Relaxed crystal structures

Li2CaTa2O7 (I4/mmm), relaxed in r2SCAN+rVV10:
{"group": "I4/mmm", "cell": {"a": 3.918, "c": 18.001}, "sites": [["Li", "4d", 0, 0.5, 0.25], ["Ca", "2a", 0, 0, 0], ["Ta", "4e", 0, 0, 0.3862], ["O", "2b", 0, 0, 0.5], ["O", "4e", 0, 0, 0.2817], ["O", "8g", 0, 0.5, 0.1013]]}

LiTaOCl4 (I-4), relaxed in r2SCAN+rVV10:
{"group": "I-4", "cell": {"a": 8.691, "c": 3.836}, "sites": [["Ta", "2a", 0, 0, 0], ["O", "2b", 0, 0, 0.5], ["Li", "2c", 0, 0.5, 0.25], ["Cl", "8g", 0.2632, 0.0783, 0.0173]]}

LiTaOF4 (I-4), relaxed in r2SCAN+rVV10:
{"group": "I-4", "cell": {"a": 6.818, "c": 3.839}, "sites": [["Ta", "2a", 0, 0, 0], ["O", "2b", 0, 0, 0.5], ["Li", "2c", 0, 0.5, 0.25], ["F", "8g", 0.2759, 0.0665, -0.0039]]}

LiTaOF4 (C2/c), relaxed in r2SCAN+rVV10:
{"group": "C2/c", "cell": {"a": 9.639, "b": 3.839, "c": 9.643, "beta": 89.98}, "sites": [["Ta", "4c", 0.25, 0.25, 0], ["O", "4d", 0.25, 0.25, 0.5], ["Li", "4e", 0, 0.5009, 0.25], ["F", "8f", 0.355, 0.2484, 0.171], ["F", "8f", 0.0789, 0.2531, 0.105]]}

LiTaOF4 (C2), relaxed in r2SCAN+rVV10:
{"group": "C2", "cell": {"a": 9.621, "b": 3.856, "c": 9.627, "beta": 90.04}, "sites": [["Ta", "4c", 0.2549, 0.277, 0.7493], ["O", "4c", 0.2559, 0.7567, 0.7498], ["Li", "2a", 0, 0.4844, 0], ["Li", "2b", 0, 0.4841, 0.5], ["F", "4c", 0.3592, 0.2475, 0.9209], ["F", "4c", 0.1489, 0.2512, 0.5788], ["F", "4c", 0.0833, 0.2526, 0.8535], ["F", "4c", 0.4254, 0.246, 0.6435]]}

LiTaO2F2 (P4/nmm), relaxed in r2SCAN+rVV10:
{"group": "P4/nmm", "origin": 1, "cell": {"a": 3.833, "c": 8.938}, "sites": [["Li", "2a", 0, 0, 0], ["Ta", "2c", 0, 0.5, 0.2771], ["O", "4f", 0, 0, 0.2383], ["F", "2c", 0, 0.5, 0.032], ["F", "2c", 0, 0.5, 0.4848]]}

LiTaOCl4 (C2/c), relaxed in r2SCAN+rVV10:
{"group": "C2/c", "cell": {"a": 12.293, "b": 3.835, "c": 12.303, "beta": 90.14}, "sites": [["Ta", "4c", 0.25, 0.25, 0], ["O", "4d", 0.25, 0.25, 0.5], ["Li", "4e", 0, 0.4981, 0.25], ["Cl", "8f", 0.3426, 0.2653, 0.1707], ["Cl", "8f", 0.0794, 0.2381, 0.092]]}

LiTaOF4 (P4/n), relaxed in r2SCAN+rVV10:
{"group": "P4/n", "origin": 1, "cell": {"a": 6.745, "c": 3.882}, "sites": [["Li", "2a", 0, 0, 0], ["Ta", "2c", 0, 0.5, 0.2975], ["O", "2c", 0, 0.5, 0.7673], ["F", "8g", 0.0689, 0.2228, 0.2529]]}

LiTaOF4 (C2/m), relaxed in r2SCAN+rVV10:
{"group": "C2/m", "cell": {"a": 9.502, "b": 3.821, "c": 6.348, "beta": 129.23}, "sites": [["Li", "2a", 0, 0, 0], ["Ta", "2d", 0, 0.5, 0.5], ["O", "2c", 0, 0, 0.5], ["F", "4i", 0.2411, 0, 0.3056], ["F", "4i", 0.4543, 0, 0.1565]]}
